Relaxed structures from a DFT study of F on O's site next to interstitial F in SiO2 (P3221)

They can include metastable forms, forms that only their symmetry keeps from distorting, and reference structures, such as a clean host or a free molecule. Many lattices were held, and may come from another functional. Learned potentials proposed many of the starting structures, and made any amorphous part.

A supercell with the defect (2 F, 95 O and 48 Si atoms, charge -1, net moment 1 μB), relaxed in HSE06:
145
Lattice="-12.2981 4.2602 0 -2.4596 -12.7805 0 7.3788 4.2602 10.8321" pbc="T T T"
Si -6.027 -2.009 0.019
Si -13.542 -6.332 0.052
Si -3.587 -6.331 0.051
O -4.654 -10.514 0.409
O -7.142 -5.994 0.627
O -9.465 -1.729 0.593
O -12 2.536 0.642
O -7.086 2.496 0.645
O -2.148 -6.2 0.747
O -12.057 -6.091 0.655
O -4.597 -1.697 0.684
O -9.582 -6.789 1.132
O -4.698 -6.689 1.145
O -2.149 -2.531 1.116
O -4.658 1.676 1.122
O -2.249 -11.013 1.22
O -7.043 -2.493 1.18
O -11.91 -2.34 1.207
O -9.548 1.803 1.169
F -3.236 -8.874 1.595
Si -3.76 -10.52 1.785
Si -11.025 -6.533 1.801
Si -6.138 -6.472 1.794
Si -8.513 -2.248 1.791
Si -3.567 -2.224 1.815
Si -6.081 1.975 1.796
Si -11.002 2.058 1.813
Si -1.062 -6.488 1.9
O -9.053 -3.626 2.428
O -11.493 -7.901 2.506
O -6.663 -7.834 2.456
O -4.127 -3.592 2.457
O 0.807 -3.58 2.481
O -6.626 0.611 2.455
O -1.577 0.756 2.51
O -1.265 -7.826 2.745
F -4.81 -9.843 2.887
O -10.923 -5.384 2.929
O -6.064 -5.325 2.925
O -1.122 -5.249 2.936
O -5.987 3.095 2.949
O -8.487 -1.137 2.963
O -3.408 -1.112 2.957
O 1.356 -1.094 2.979
Si -2.415 -8.591 3.608
Si -7.538 -8.533 3.608
Si -9.987 -4.257 3.586
Si -5.069 -4.249 3.587
Si -0.143 -4.189 3.632
Si -7.556 0.001 3.62
Si -2.523 0.084 3.604
Si -10.005 4.288 3.647
O -3.478 -7.451 4.136
O -10.905 -3.117 4.248
O -8.508 -7.416 4.253
O -5.986 -3.119 4.274
O -1.039 -3.049 4.321
O -8.478 1.149 4.27
O -3.599 1.06 4.323
O 1.373 1.177 4.289
O -4.137 -4.952 4.697
O -9.063 -4.902 4.744
O 0.782 -4.878 4.761
O -6.637 -0.631 4.783
O -1.614 -0.543 4.8
O -9.091 3.638 4.81
O -4.181 3.631 4.795
O -1.615 -9.082 4.971
Si -3.603 -6.348 5.305
Si -8.532 -6.278 5.391
Si 1.295 -6.261 5.404
Si -6.097 -2.002 5.427
Si -3.63 2.244 5.409
Si -8.549 2.261 5.44
Si -1.143 -1.92 5.468
Si 1.318 2.256 5.488
O -2.172 -6.071 5.994
O -7.063 -6.019 5.999
O -9.55 -1.759 6.05
O -2.162 2.485 6.042
O -4.653 -1.728 6.074
O 2.796 2.416 6.101
O -7.095 2.511 6.085
O 0.294 -1.701 6.166
O -4.619 -6.836 6.467
O 0.287 -6.758 6.561
O -7.104 -2.53 6.574
O 2.748 -2.521 6.593
O -2.187 -2.427 6.595
O 0.305 1.72 6.629
O -4.623 1.785 6.606
O -7.03 5.996 6.588
Si -6.049 -6.54 7.143
Si -1.183 -6.528 7.179
Si -8.56 -2.27 7.217
Si -3.647 -2.208 7.237
Si 3.811 1.921 7.241
Si -6.08 2.017 7.244
Si -1.17 1.998 7.215
Si 1.315 -2.264 7.279
O -4.133 4.876 7.801
O -1.684 -7.888 7.876
O 3.195 -7.903 7.859
O 0.779 -3.656 7.883
O -4.164 -3.58 7.892
O 3.309 0.533 7.879
O -6.61 0.642 7.884
O -1.703 0.635 7.887
O -5.948 -5.427 8.307
O -1.156 -5.365 8.301
O 3.819 -5.395 8.351
O -3.609 -1.081 8.388
O 3.86 3.026 8.405
O -5.999 3.139 8.407
O -1.105 3.131 8.363
O 1.444 -1.193 8.479
Si 2.263 -8.543 9.014
Si -5.085 -4.27 9.023
Si -0.202 -4.277 9.005
Si -7.524 -0.033 9.035
Si -2.656 0.034 9.04
Si -0.149 4.243 9.024
Si -5.043 4.294 8.997
Si 2.41 -0.054 9.084
O 1.199 -7.465 9.56
O -1.118 -3.115 9.643
O -5.958 5.453 9.634
O -6.073 -3.227 9.738
O 3.832 -3.178 9.712
O 1.486 1.092 9.738
O -3.567 1.186 9.695
O -1.086 5.36 9.706
O -4.112 -4.903 10.145
O -6.555 -0.704 10.119
O 0.677 -4.959 10.166
O 3.397 -0.655 10.206
O -1.736 -0.619 10.19
O 0.798 3.589 10.152
O -4.075 3.709 10.151
O 5.67 3.663 10.188
Si 1.225 -6.364 10.749
Si -1.207 -2.005 10.812
Si -3.57 2.338 10.826
Si 6.229 2.292 10.814
Si -1.158 6.514 10.83
